Relaxed structures from a DFT study of an adlayer of SiH3 on Ni/Si-terminated NiSi(010) (axes b < a < c)

They can include metastable forms and reference structures, such as a clean host or a free molecule. Learned potentials proposed many of the starting structures, and made any amorphous part.

A slab (H3Ni40Si41), relaxed in rev-vdW-DF2 with the first 32 atoms held:
84
Lattice="11.2008 0 0 -5.6004 10.3126 0 0 0 22.5" pbc="T T F"
Ni 1.742 0.04 6
Ni 7.342 0.04 6
Si -0.473 0.931 6
Si 5.128 0.931 6
Ni 1.058 2.618 6
Ni 6.659 2.618 6
Si 3.273 3.509 6
Si 8.873 3.509 6
Ni 1.742 5.196 6
Ni 7.343 5.196 6
Si -0.473 6.087 6
Si 5.128 6.087 6
Ni 1.058 7.774 6
Ni 6.659 7.774 6
Si -2.328 8.666 6
Si 3.273 8.666 6
Si 2.328 1.647 7.682
Si 7.928 1.647 7.682
Ni -1.058 2.538 7.682
Ni 4.542 2.538 7.682
Si 0.473 4.225 7.682
Si 6.073 4.225 7.682
Ni -1.742 5.117 7.682
Ni 3.858 5.117 7.682
Si -3.273 6.803 7.682
Si 2.328 6.803 7.682
Ni -1.058 7.695 7.682
Ni 4.542 7.695 7.682
Si 0.473 9.382 7.682
Si 6.073 9.382 7.682
Ni -1.742 10.273 7.682
Ni 3.858 10.273 7.682
Ni 1.759 0.048 9.344
Ni 7.348 0.045 9.332
Si -0.443 0.931 9.328
Si 5.14 0.954 9.342
Si 8.855 3.517 9.333
Ni 7.346 5.206 9.348
Si -0.471 6.096 9.346
Si 5.154 6.089 9.348
Si 3.268 8.671 9.336
Ni 1.061 2.638 9.363
Ni 6.657 2.646 9.375
Si 3.269 3.522 9.36
Ni 1.734 5.208 9.396
Ni 1.055 7.784 9.362
Ni 6.669 7.782 9.365
Si -2.329 8.653 9.362
Si 2.341 1.649 11.035
Si 7.925 1.584 11.006
Ni -1.07 2.521 10.978
Ni 4.528 2.563 11.045
Ni -1.747 5.102 11.004
Ni 3.896 5.138 11.03
Si 2.367 6.826 11.031
Ni 4.548 7.712 11.004
Si 0.453 9.377 11.021
Si 6.081 9.393 11.025
Ni -1.73 10.29 10.991
Ni 3.893 10.268 11.002
Si 0.411 4.24 11.059
Si 6.106 4.259 11.106
Si -3.272 6.768 11.065
Ni -1.082 7.682 11.058
Ni 6.644 2.595 12.542
Ni 1.714 5.265 12.529
Ni 7.333 0.047 12.575
Ni 1.742 0.088 12.579
Ni 1.04 2.656 12.557
Si 8.747 3.378 12.564
Si 3.155 3.524 12.642
Ni 1.085 7.828 12.557
Ni 6.675 7.841 12.566
Si -0.405 0.906 12.665
Si 5.181 0.871 12.669
Si -0.445 6.13 12.738
Si 5.221 6.109 12.655
Si -2.377 8.694 12.66
Si 3.225 8.653 12.676
Ni 7.412 5.231 12.783
H 7.626 5.486 14.374
Si -1.972 5.699 14.514
H -1.56 4.454 15.239
H -2.019 6.829 15.501

A slab (H3Ni40Si41), relaxed in rev-vdW-DF2 with the first 32 atoms held:
84
Lattice="11.2008 0 0 -5.6004 10.3126 0 0 0 22.5" pbc="T T F"
Ni 1.742 0.04 6
Ni 7.342 0.04 6
Si -0.473 0.931 6
Si 5.128 0.931 6
Ni 1.058 2.618 6
Ni 6.659 2.618 6
Si 3.273 3.509 6
Si 8.873 3.509 6
Ni 1.742 5.196 6
Ni 7.343 5.196 6
Si -0.473 6.087 6
Si 5.128 6.087 6
Ni 1.058 7.774 6
Ni 6.659 7.774 6
Si -2.328 8.666 6
Si 3.273 8.666 6
Si 2.328 1.647 7.682
Si 7.928 1.647 7.682
Ni -1.058 2.538 7.682
Ni 4.542 2.538 7.682
Si 0.473 4.225 7.682
Si 6.073 4.225 7.682
Ni -1.742 5.117 7.682
Ni 3.858 5.117 7.682
Si -3.273 6.803 7.682
Si 2.328 6.803 7.682
Ni -1.058 7.695 7.682
Ni 4.542 7.695 7.682
Si 0.473 9.382 7.682
Si 6.073 9.382 7.682
Ni -1.742 10.273 7.682
Ni 3.858 10.273 7.682
Ni 1.756 0.041 9.347
Si -0.441 0.952 9.326
Ni 1.062 2.64 9.343
Si 8.887 3.518 9.347
Ni 7.357 5.196 9.33
Si 5.158 6.105 9.33
Si 3.243 8.663 9.34
Ni 7.316 0.05 9.397
Si 5.125 0.937 9.356
Ni 6.654 2.628 9.359
Si 3.274 3.495 9.358
Ni 1.752 5.2 9.356
Si -0.458 6.1 9.354
Ni 1.044 7.793 9.378
Ni 6.676 7.799 9.397
Si -2.319 8.664 9.357
Ni 3.857 10.295 10.936
Si 2.324 1.633 11.002
Si 7.965 1.696 11.019
Ni -1.042 2.554 11.034
Si 6.057 4.214 11.016
Ni -1.69 5.112 11.026
Ni 3.883 5.119 10.964
Si -3.268 6.733 11.024
Si 2.359 6.793 11.024
Ni 4.529 7.705 11.007
Ni -1.742 10.263 11.041
Ni 4.514 2.513 11.078
Si 0.515 4.193 11.073
Ni -1.093 7.698 11.081
Si 0.421 9.397 11.096
Si 6.048 9.437 11.054
Ni 7.388 0.117 12.525
Ni 6.605 7.779 12.507
Ni 1.113 2.581 12.645
Ni 6.708 2.698 12.577
Ni 1.794 5.22 12.585
Ni 7.315 5.21 12.576
Ni 1.101 7.801 12.553
Si -2.52 8.595 12.642
Si 3.215 8.675 12.634
Ni 1.707 0.112 12.749
Si 10.697 0.901 12.651
Si 3.274 3.541 12.693
Si 8.836 3.518 12.703
Si 5.162 6.031 12.669
Si -0.338 6.052 12.657
Si 5.255 0.985 12.757
H 1.97 1.442 13.631
H -1.535 8.882 13.993
Si 3.539 0.172 14.12
H 3.433 0.147 15.616

A slab (H3Ni40Si41), relaxed in rev-vdW-DF2 with the first 32 atoms held:
84
Lattice="11.2008 0 0 -5.6004 10.3126 0 0 0 22.5" pbc="T T F"
Ni 1.742 0.04 6
Ni 7.342 0.04 6
Si -0.473 0.931 6
Si 5.128 0.931 6
Ni 1.058 2.618 6
Ni 6.659 2.618 6
Si 3.273 3.509 6
Si 8.873 3.509 6
Ni 1.742 5.196 6
Ni 7.343 5.196 6
Si -0.473 6.087 6
Si 5.128 6.087 6
Ni 1.058 7.774 6
Ni 6.659 7.774 6
Si -2.328 8.666 6
Si 3.273 8.666 6
Si 2.328 1.647 7.682
Si 7.928 1.647 7.682
Ni -1.058 2.538 7.682
Ni 4.542 2.538 7.682
Si 0.473 4.225 7.682
Si 6.073 4.225 7.682
Ni -1.742 5.117 7.682
Ni 3.858 5.117 7.682
Si -3.273 6.803 7.682
Si 2.328 6.803 7.682
Ni -1.058 7.695 7.682
Ni 4.542 7.695 7.682
Si 0.473 9.382 7.682
Si 6.073 9.382 7.682
Ni -1.742 10.273 7.682
Ni 3.858 10.273 7.682
Ni 1.762 0.043 9.347
Si -0.448 0.943 9.331
Si 5.144 0.922 9.348
Ni 6.654 2.629 9.348
Si 3.257 3.525 9.347
Si 5.151 6.093 9.337
Ni 1.044 7.787 9.344
Si 3.243 8.67 9.335
Ni 7.336 0.045 9.373
Ni 1.059 2.633 9.359
Si 8.865 3.523 9.351
Ni 1.73 5.218 9.39
Ni 7.353 5.208 9.36
Si -0.481 6.101 9.357
Ni 6.67 7.787 9.351
Si -2.314 8.657 9.371
Si 2.348 1.623 11.03
Si 7.929 1.652 11.032
Ni -1.086 2.54 11.017
Ni 4.533 2.532 10.998
Si 0.436 4.217 11.042
Si 6.051 4.221 11.027
Ni 3.877 5.142 11.002
Ni 4.532 7.713 10.971
Si 6.062 9.394 11.013
Ni -1.71 10.268 11.034
Ni 3.878 10.296 10.978
Ni -1.738 5.126 11.056
Si -3.286 6.798 11.058
Si 2.327 6.857 11.064
Ni -1.07 7.681 11.095
Si 0.506 9.305 11.099
Ni 1.06 2.639 12.55
Ni 1.776 5.22 12.491
Ni 1.703 0.085 12.579
Ni 7.385 0.077 12.577
Si 5.237 0.912 12.636
Ni 6.651 2.658 12.575
Si 3.197 3.478 12.624
Ni 7.309 5.222 12.576
Si 5.189 6.072 12.647
Ni 6.611 7.83 12.573
Si -2.462 8.671 12.644
Si -0.431 0.915 12.669
Si 8.775 3.487 12.664
Si -0.373 6.041 12.676
Si 3.303 8.687 12.658
Ni 1.165 7.81 12.794
H 0.855 8.134 14.424
Si -0.151 6.943 14.781
H -1.294 7.693 15.385
H 0.559 6.13 15.811

A slab (H3Ni40Si41), relaxed in rev-vdW-DF2 with the first 32 atoms held:
84
Lattice="11.2008 0 0 -5.6004 10.3126 0 0 0 22.5" pbc="T T F"
Ni 1.742 0.04 6
Ni 7.342 0.04 6
Si -0.473 0.931 6
Si 5.128 0.931 6
Ni 1.058 2.618 6
Ni 6.659 2.618 6
Si 3.273 3.509 6
Si 8.873 3.509 6
Ni 1.742 5.196 6
Ni 7.343 5.196 6
Si -0.473 6.087 6
Si 5.128 6.087 6
Ni 1.058 7.774 6
Ni 6.659 7.774 6
Si -2.328 8.666 6
Si 3.273 8.666 6
Si 2.328 1.647 7.682
Si 7.928 1.647 7.682
Ni -1.058 2.538 7.682
Ni 4.542 2.538 7.682
Si 0.473 4.225 7.682
Si 6.073 4.225 7.682
Ni -1.742 5.117 7.682
Ni 3.858 5.117 7.682
Si -3.273 6.803 7.682
Si 2.328 6.803 7.682
Ni -1.058 7.695 7.682
Ni 4.542 7.695 7.682
Si 0.473 9.382 7.682
Si 6.073 9.382 7.682
Ni -1.742 10.273 7.682
Ni 3.858 10.273 7.682
Ni 1.747 0.05 9.347
Si -0.449 0.93 9.331
Si 5.132 0.955 9.349
Ni 1.067 2.634 9.343
Ni 6.652 2.632 9.342
Si 8.849 3.52 9.331
Si -2.34 8.667 9.347
Si 3.257 8.681 9.34
Ni 7.338 0.063 9.374
Si 3.285 3.52 9.369
Ni 1.754 5.205 9.37
Ni 7.335 5.203 9.375
Si -0.47 6.102 9.354
Si 5.127 6.082 9.363
Ni 1.059 7.784 9.361
Ni 6.654 7.782 9.36
Ni -1.064 2.538 10.947
Si 2.295 1.639 11.045
Si 0.442 4.228 11.017
Ni -1.754 5.132 11.022
Si 2.357 6.798 11.047
Ni -1.088 7.708 11.036
Ni 4.538 7.726 10.999
Si 0.458 9.371 11.029
Si 6.07 9.4 11.035
Ni -1.738 10.293 10.999
Ni 3.873 10.299 11.015
Si 7.932 1.699 11.071
Ni 4.517 2.524 11.084
Si 6.087 4.145 11.058
Ni 3.903 5.108 11.098
Si -3.277 6.812 11.058
Ni 7.347 0.078 12.55
Ni 1.717 0.09 12.603
Si 5.22 0.881 12.649
Ni 0.985 2.659 12.582
Ni 1.706 5.235 12.56
Ni 7.349 5.16 12.622
Si 5.243 6.146 12.625
Ni 1.064 7.81 12.57
Ni 6.675 7.846 12.59
Si -0.438 0.906 12.687
Si 3.108 3.478 12.654
Si 8.963 3.48 12.691
Si -0.409 6.075 12.664
Si -2.389 8.691 12.679
Si 3.197 8.655 12.654
Ni 6.756 2.634 12.815
H 6.439 2.62 14.451
Si 6.345 4.241 14.474
H 4.906 4.439 14.861
H 7.196 4.604 15.648

A slab (H3Ni40Si41), relaxed in rev-vdW-DF2 with the first 32 atoms held:
84
Lattice="11.2008 0 0 -5.6004 10.3126 0 0 0 22.5" pbc="T T F"
Ni 1.742 0.04 6
Ni 7.342 0.04 6
Si -0.473 0.931 6
Si 5.128 0.931 6
Ni 1.058 2.618 6
Ni 6.659 2.618 6
Si 3.273 3.509 6
Si 8.873 3.509 6
Ni 1.742 5.196 6
Ni 7.343 5.196 6
Si -0.473 6.087 6
Si 5.128 6.087 6
Ni 1.058 7.774 6
Ni 6.659 7.774 6
Si -2.328 8.666 6
Si 3.273 8.666 6
Si 2.328 1.647 7.682
Si 7.928 1.647 7.682
Ni -1.058 2.538 7.682
Ni 4.542 2.538 7.682
Si 0.473 4.225 7.682
Si 6.073 4.225 7.682
Ni -1.742 5.117 7.682
Ni 3.858 5.117 7.682
Si -3.273 6.803 7.682
Si 2.328 6.803 7.682
Ni -1.058 7.695 7.682
Ni 4.542 7.695 7.682
Si 0.473 9.382 7.682
Si 6.073 9.382 7.682
Ni -1.742 10.273 7.682
Ni 3.858 10.273 7.682
Ni 1.754 0.049 9.35
Ni 7.354 0.041 9.344
Si -0.448 0.934 9.331
Si 5.149 0.952 9.345
Ni 1.066 2.634 9.349
Si 8.861 3.534 9.343
Ni 7.341 5.213 9.348
Ni 6.662 2.651 9.381
Si 3.278 3.526 9.358
Ni 1.748 5.207 9.36
Si -0.473 6.09 9.36
Si 5.128 6.096 9.352
Ni 1.054 7.78 9.352
Ni 6.659 7.778 9.379
Si -2.337 8.662 9.353
Si 3.269 8.652 9.357
Si 7.948 1.62 11.013
Si 2.342 1.651 11.035
Ni -1.06 2.536 10.977
Ni 4.538 2.565 11.035
Si 0.472 4.221 11.037
Ni 3.871 5.127 11.049
Si 2.321 6.802 11.047
Ni -1.075 7.698 11.027
Si 0.467 9.374 11.029
Si 6.056 9.39 11.023
Ni -1.722 10.288 11
Ni 3.881 10.275 11.008
Si 6.09 4.285 11.101
Ni -1.724 5.113 11.059
Si -3.28 6.74 11.077
Ni 4.513 7.699 11.066
Ni 6.678 2.63 12.536
Ni 6.672 7.832 12.535
Ni 1.732 0.08 12.565
Ni 7.335 0.078 12.577
Si 5.199 0.915 12.646
Ni 1.042 2.642 12.575
Si 8.817 3.423 12.633
Ni 1.73 5.231 12.585
Ni 1.061 7.825 12.591
Si -2.399 8.673 12.639
Si -0.421 0.911 12.678
Si 3.166 3.489 12.655
Si -0.384 6.084 12.665
Si 5.163 6.099 12.677
Si 3.193 8.67 12.688
Ni 7.388 5.206 12.788
H 7.625 5.31 14.458
Si 6.054 5.531 14.752
H 5.591 4.301 15.46
H 6.089 6.689 15.692

A slab (H9Ni40Si43), relaxed in rev-vdW-DF2 with the first 32 atoms held:
92
Lattice="11.2008 0 0 -5.6004 10.3126 0 0 0 22.5" pbc="T T F"
Ni 1.742 0.04 6
Ni 7.342 0.04 6
Si -0.473 0.931 6
Si 5.128 0.931 6
Ni 1.058 2.618 6
Ni 6.659 2.618 6
Si 3.273 3.509 6
Si 8.873 3.509 6
Ni 1.742 5.196 6
Ni 7.343 5.196 6
Si -0.473 6.087 6
Si 5.128 6.087 6
Ni 1.058 7.774 6
Ni 6.659 7.774 6
Si -2.328 8.666 6
Si 3.273 8.666 6
Si 2.328 1.647 7.682
Si 7.928 1.647 7.682
Ni -1.058 2.538 7.682
Ni 4.542 2.538 7.682
Si 0.473 4.225 7.682
Si 6.073 4.225 7.682
Ni -1.742 5.117 7.682
Ni 3.858 5.117 7.682
Si -3.273 6.803 7.682
Si 2.328 6.803 7.682
Ni -1.058 7.695 7.682
Ni 4.542 7.695 7.682
Si 0.473 9.382 7.682
Si 6.073 9.382 7.682
Ni -1.742 10.273 7.682
Ni 3.858 10.273 7.682
Si -0.438 0.925 9.321
Si 5.141 0.949 9.338
Si 8.867 3.493 9.338
Ni 7.365 5.199 9.318
Si -0.453 6.105 9.323
Si 5.186 6.098 9.311
Si 3.257 8.678 9.325
Ni 1.746 0.053 9.373
Ni 7.331 0.051 9.36
Ni 1.066 2.627 9.371
Ni 6.664 2.635 9.389
Si 3.272 3.487 9.354
Ni 1.744 5.197 9.358
Ni 1.054 7.81 9.388
Ni 6.677 7.808 9.389
Si -2.329 8.661 9.355
Ni 3.902 5.125 10.943
Si 7.941 1.574 11.025
Ni -1.045 2.502 10.997
Si 0.424 4.244 11.032
Ni -1.728 5.101 10.968
Si -3.286 6.711 11.031
Si 2.368 6.771 10.973
Ni -1.065 7.681 11.041
Ni 4.565 7.703 10.962
Ni -1.736 10.28 10.99
Ni 3.889 10.259 10.988
Si 2.361 1.647 11.054
Ni 4.537 2.55 11.059
Si 6.1 4.275 11.066
Si -5.125 9.458 11.128
Si 0.451 9.451 11.13
Ni 6.675 2.649 12.501
Ni 1.091 2.71 12.539
Si 8.787 3.429 12.53
Ni 1.723 5.256 12.523
Ni 1.074 7.777 12.487
Ni 6.618 7.771 12.513
Si -2.494 8.602 12.502
Si 3.163 8.569 12.522
Si -0.427 0.999 12.721
Si 5.159 0.967 12.722
Si 3.239 3.584 12.664
Si 5.152 6.033 12.671
Si -0.461 6.103 12.73
Ni 1.805 0.129 12.764
Ni 7.417 0.09 12.773
Ni 7.397 5.219 12.772
H 7.595 0.288 14.363
H 2.045 0.4 14.355
H 7.59 5.437 14.371
Si 3.657 0.522 14.509
Si 9.212 0.559 14.472
Si -2.013 5.714 14.501
H -1.575 9.543 15.177
H 4.057 9.641 15.207
H -1.586 4.517 15.296
H -2.086 6.889 15.433
H 9.146 1.682 15.467
H 3.667 1.598 15.555

A slab (H9Ni40Si43), relaxed in rev-vdW-DF2 with the first 32 atoms held:
92
Lattice="11.2008 0 0 -5.6004 10.3126 0 0 0 22.5" pbc="T T F"
Ni 1.742 0.04 6
Ni 7.342 0.04 6
Si -0.473 0.931 6
Si 5.128 0.931 6
Ni 1.058 2.618 6
Ni 6.659 2.618 6
Si 3.273 3.509 6
Si 8.873 3.509 6
Ni 1.742 5.196 6
Ni 7.343 5.196 6
Si -0.473 6.087 6
Si 5.128 6.087 6
Ni 1.058 7.774 6
Ni 6.659 7.774 6
Si -2.328 8.666 6
Si 3.273 8.666 6
Si 2.328 1.647 7.682
Si 7.928 1.647 7.682
Ni -1.058 2.538 7.682
Ni 4.542 2.538 7.682
Si 0.473 4.225 7.682
Si 6.073 4.225 7.682
Ni -1.742 5.117 7.682
Ni 3.858 5.117 7.682
Si -3.273 6.803 7.682
Si 2.328 6.803 7.682
Ni -1.058 7.695 7.682
Ni 4.542 7.695 7.682
Si 0.473 9.382 7.682
Si 6.073 9.382 7.682
Ni -1.742 10.273 7.682
Ni 3.858 10.273 7.682
Si -0.442 0.917 9.33
Si 5.138 0.96 9.332
Si 8.87 3.498 9.333
Ni 7.357 5.197 9.327
Si -0.439 6.101 9.313
Si 5.17 6.112 9.333
Si -2.346 8.653 9.344
Si 3.277 8.67 9.345
Ni 1.734 0.049 9.378
Ni 7.336 0.043 9.366
Ni 1.067 2.624 9.37
Ni 6.657 2.646 9.367
Si 3.283 3.494 9.359
Ni 1.751 5.198 9.352
Ni 1.065 7.81 9.395
Ni 6.663 7.806 9.404
Si 7.955 1.609 10.963
Ni -1.039 2.495 11.002
Si 0.436 4.245 11.022
Ni -1.715 5.096 10.959
Ni 3.908 5.128 10.96
Si -3.273 6.699 11.028
Si 2.367 6.775 10.99
Ni -1.064 7.67 11.014
Ni -1.769 10.283 10.954
Ni 3.889 10.261 11.018
Si 2.363 1.673 11.052
Ni 4.551 2.562 11.077
Si 6.126 4.245 11.104
Ni 4.532 7.715 11.056
Si -5.125 9.447 11.149
Si 0.405 9.449 11.083
Si 8.839 3.444 12.548
Ni 1.711 5.266 12.525
Ni 6.649 7.746 12.507
Ni 1.055 7.807 12.488
Si -2.474 8.59 12.492
Ni 6.725 2.58 12.572
Ni 1.114 2.743 12.555
Si 3.126 8.619 12.631
Ni 7.33 0.123 12.722
Si -0.336 1.014 12.721
Si 5.085 0.962 12.688
Si 3.261 3.614 12.703
Si 5.186 6.007 12.683
Si -0.463 6.116 12.724
Ni 1.845 0.132 12.764
Ni 7.428 5.199 12.789
H 7.496 1.438 13.641
H 4.094 8.909 13.98
Si 9.155 0.209 14.096
H 2.032 0.342 14.367
H 7.595 5.415 14.388
Si 3.642 0.522 14.515
Si -2.014 5.755 14.505
H -1.553 9.57 15.211
H -1.557 4.595 15.338
H -2.121 6.952 15.406
H 3.634 1.627 15.529
H 9.09 0.168 15.596

A slab (H9Ni40Si43), relaxed in rev-vdW-DF2 with the first 32 atoms held:
92
Lattice="11.2008 0 0 -5.6004 10.3126 0 0 0 22.5" pbc="T T F"
Ni 1.742 0.04 6
Ni 7.342 0.04 6
Si -0.473 0.931 6
Si 5.128 0.931 6
Ni 1.058 2.618 6
Ni 6.659 2.618 6
Si 3.273 3.509 6
Si 8.873 3.509 6
Ni 1.742 5.196 6
Ni 7.343 5.196 6
Si -0.473 6.087 6
Si 5.128 6.087 6
Ni 1.058 7.774 6
Ni 6.659 7.774 6
Si -2.328 8.666 6
Si 3.273 8.666 6
Si 2.328 1.647 7.682
Si 7.928 1.647 7.682
Ni -1.058 2.538 7.682
Ni 4.542 2.538 7.682
Si 0.473 4.225 7.682
Si 6.073 4.225 7.682
Ni -1.742 5.117 7.682
Ni 3.858 5.117 7.682
Si -3.273 6.803 7.682
Si 2.328 6.803 7.682
Ni -1.058 7.695 7.682
Ni 4.542 7.695 7.682
Si 0.473 9.382 7.682
Si 6.073 9.382 7.682
Ni -1.742 10.273 7.682
Ni 3.858 10.273 7.682
Ni 7.371 0.043 9.315
Si 5.195 0.942 9.304
Si -0.46 0.953 9.338
Si 3.244 3.51 9.318
Si 5.16 6.087 9.315
Ni 6.659 7.791 9.349
Si 3.274 8.653 9.342
Ni 1.736 0.039 9.369
Ni 6.687 2.65 9.405
Ni 1.043 2.653 9.397
Si 8.884 3.501 9.365
Ni 1.722 5.204 9.362
Ni 7.35 5.202 9.382
Si -0.464 6.102 9.351
Ni 1.062 7.791 9.391
Si -2.327 8.65 9.351
Ni -1.692 10.281 10.926
Si 2.369 1.605 10.972
Si 7.923 1.556 11.046
Ni 4.56 2.532 10.951
Ni -1.731 5.121 11.024
Ni 3.856 5.098 10.953
Si 2.34 6.746 11.019
Si -3.231 6.828 10.992
Ni 4.569 7.663 11.005
Ni 3.885 10.257 10.981
Ni -1.095 2.539 11.089
Si 0.449 4.285 11.138
Si 6.035 4.295 11.091
Ni -1.064 7.705 11.074
Si 0.506 9.44 11.06
Si 6.055 9.367 11.076
Ni 1.745 0.086 12.541
Ni 1.085 2.607 12.48
Ni 6.611 2.634 12.505
Si 3.18 3.388 12.534
Ni 1.091 7.833 12.506
Si 3.203 8.592 12.547
Si 8.696 3.478 12.616
Ni 6.759 7.793 12.617
Si -0.443 0.936 12.734
Si 5.152 0.881 12.677
Ni 7.338 5.317 12.722
Si -0.352 6.134 12.724
Si 5.109 6.142 12.682
Si -2.299 8.779 12.693
Ni 7.394 0.066 12.776
Ni 1.849 5.241 12.766
H 7.56 6.618 13.653
H -1.523 3.76 13.973
Si -2.049 5.353 14.117
H 7.605 0.266 14.382
H 1.994 5.399 14.361
Si 9.202 0.536 14.508
Si 3.604 5.711 14.475
H 4.072 4.501 15.229
H 4.024 9.654 15.309
H 9.136 1.708 15.448
H 3.525 6.854 15.444
H -2.14 5.297 15.615

A slab (H9Ni40Si43), relaxed in rev-vdW-DF2 with the first 32 atoms held:
92
Lattice="11.2008 0 0 -5.6004 10.3126 0 0 0 22.5" pbc="T T F"
Ni 1.742 0.04 6
Ni 7.342 0.04 6
Si -0.473 0.931 6
Si 5.128 0.931 6
Ni 1.058 2.618 6
Ni 6.659 2.618 6
Si 3.273 3.509 6
Si 8.873 3.509 6
Ni 1.742 5.196 6
Ni 7.343 5.196 6
Si -0.473 6.087 6
Si 5.128 6.087 6
Ni 1.058 7.774 6
Ni 6.659 7.774 6
Si -2.328 8.666 6
Si 3.273 8.666 6
Si 2.328 1.647 7.682
Si 7.928 1.647 7.682
Ni -1.058 2.538 7.682
Ni 4.542 2.538 7.682
Si 0.473 4.225 7.682
Si 6.073 4.225 7.682
Ni -1.742 5.117 7.682
Ni 3.858 5.117 7.682
Si -3.273 6.803 7.682
Si 2.328 6.803 7.682
Ni -1.058 7.695 7.682
Ni 4.542 7.695 7.682
Si 0.473 9.382 7.682
Si 6.073 9.382 7.682
Ni -1.742 10.273 7.682
Ni 3.858 10.273 7.682
Si -0.455 0.94 9.347
Si 5.152 0.947 9.332
Si 3.248 3.468 9.337
Ni 7.373 5.189 9.325
Si -0.462 6.099 9.337
Si 5.194 6.111 9.289
Si 3.275 8.683 9.335
Ni 7.338 0.048 9.357
Ni 1.736 0.051 9.388
Ni 1.051 2.627 9.385
Ni 6.679 2.633 9.404
Si 8.89 3.49 9.356
Ni 1.726 5.194 9.361
Ni 1.05 7.81 9.384
Ni 6.673 7.819 9.364
Si -2.327 8.665 9.356
Ni 3.865 5.118 10.853
Si 7.941 1.567 11.043
Ni 4.536 2.537 11.039
Si 6.049 4.284 11.026
Ni -1.722 5.103 11.02
Si -3.286 6.733 10.98
Si 2.379 6.803 10.952
Ni 4.589 7.697 10.981
Ni -1.727 10.276 10.983
Ni 3.901 10.263 11.01
Si 2.365 1.638 11.053
Ni -1.071 2.533 11.081
Si 0.434 4.247 11.068
Ni -1.068 7.67 11.061
Si 0.462 9.447 11.122
Si -5.102 9.424 11.176
Ni 6.647 2.673 12.492
Ni 1.796 5.274 12.512
Ni 1.107 7.804 12.493
Si -2.478 8.616 12.511
Ni 1.14 2.709 12.55
Si 8.728 3.477 12.615
Ni 6.646 7.682 12.596
Si 3.201 8.565 12.561
Si -0.397 0.993 12.731
Si 5.171 0.96 12.711
Si 3.296 3.595 12.664
Si 5.027 5.984 12.653
Ni 1.827 0.124 12.789
Ni 7.418 0.085 12.776
Ni 7.286 5.248 12.756
Si -0.361 6.128 12.751
H 7.505 6.58 13.64
H -1.521 3.75 13.978
Si -2.082 5.344 14.125
H 7.602 0.26 14.373
H 2.056 0.422 14.373
Si 3.672 0.554 14.512
Si 9.215 0.556 14.472
H -1.553 9.6 15.223
H 4.063 9.67 15.255
H 9.132 1.708 15.437
H 3.678 1.66 15.527
H -2.159 5.273 15.623

A slab (H12Ni40Si44), relaxed in rev-vdW-DF2 with the first 32 atoms held:
96
Lattice="11.2008 0 0 -5.6004 10.3126 0 0 0 22.5" pbc="T T F"
Ni 1.742 0.04 6
Ni 7.342 0.04 6
Si -0.473 0.931 6
Si 5.128 0.931 6
Ni 1.058 2.618 6
Ni 6.659 2.618 6
Si 3.273 3.509 6
Si 8.873 3.509 6
Ni 1.742 5.196 6
Ni 7.343 5.196 6
Si -0.473 6.087 6
Si 5.128 6.087 6
Ni 1.058 7.774 6
Ni 6.659 7.774 6
Si -2.328 8.666 6
Si 3.273 8.666 6
Si 2.328 1.647 7.682
Si 7.928 1.647 7.682
Ni -1.058 2.538 7.682
Ni 4.542 2.538 7.682
Si 0.473 4.225 7.682
Si 6.073 4.225 7.682
Ni -1.742 5.117 7.682
Ni 3.858 5.117 7.682
Si -3.273 6.803 7.682
Si 2.328 6.803 7.682
Ni -1.058 7.695 7.682
Ni 4.542 7.695 7.682
Si 0.473 9.382 7.682
Si 6.073 9.382 7.682
Ni -1.742 10.273 7.682
Ni 3.858 10.273 7.682
Ni 1.746 0.046 9.35
Ni 7.347 0.046 9.35
Si -0.436 0.943 9.315
Si 5.165 0.943 9.315
Si 3.269 3.497 9.341
Si 8.869 3.497 9.341
Ni 1.746 5.203 9.35
Ni 7.347 5.203 9.35
Si -0.436 6.1 9.315
Si 5.164 6.1 9.315
Si -2.332 8.653 9.342
Si 3.269 8.653 9.342
Ni 1.069 2.646 9.394
Ni 6.669 2.646 9.394
Ni 1.069 7.802 9.394
Ni 6.669 7.802 9.394
Si 2.347 1.579 11.017
Si 7.947 1.58 11.017
Ni -1.04 2.526 11.013
Ni 4.561 2.526 11.013
Ni -1.716 5.11 10.963
Ni 3.885 5.11 10.963
Si -3.253 6.737 11.018
Si 2.347 6.737 11.018
Ni -1.04 7.682 11.014
Ni 4.561 7.683 11.014
Ni -1.715 10.266 10.963
Ni 3.885 10.266 10.963
Si 0.467 4.3 11.108
Si 6.068 4.3 11.108
Si -5.133 9.456 11.108
Si 0.467 9.456 11.108
Ni 1.067 2.649 12.49
Ni 6.667 2.649 12.49
Si 3.159 3.452 12.501
Si 8.76 3.451 12.501
Ni 1.067 7.806 12.491
Ni 6.668 7.806 12.491
Si -2.441 8.608 12.502
Si 3.16 8.608 12.502
Si -0.448 0.962 12.715
Si 5.152 0.962 12.714
Si -0.448 6.118 12.715
Si 5.153 6.118 12.715
Ni 1.806 0.104 12.769
Ni 7.406 0.104 12.769
Ni 1.806 5.26 12.769
Ni 7.406 5.26 12.769
H 1.991 0.31 14.365
H 7.591 0.308 14.365
H 1.992 5.462 14.365
H 7.593 5.462 14.365
Si 3.604 0.556 14.483
Si 9.204 0.555 14.483
Si -1.995 5.706 14.483
Si 3.605 5.707 14.483
H -1.574 4.483 15.244
H 4.027 4.485 15.245
H 4.025 9.648 15.249
H -1.575 9.65 15.25
H 3.556 1.709 15.445
H 9.156 1.706 15.447
H 3.558 6.855 15.45
H -2.041 6.854 15.451
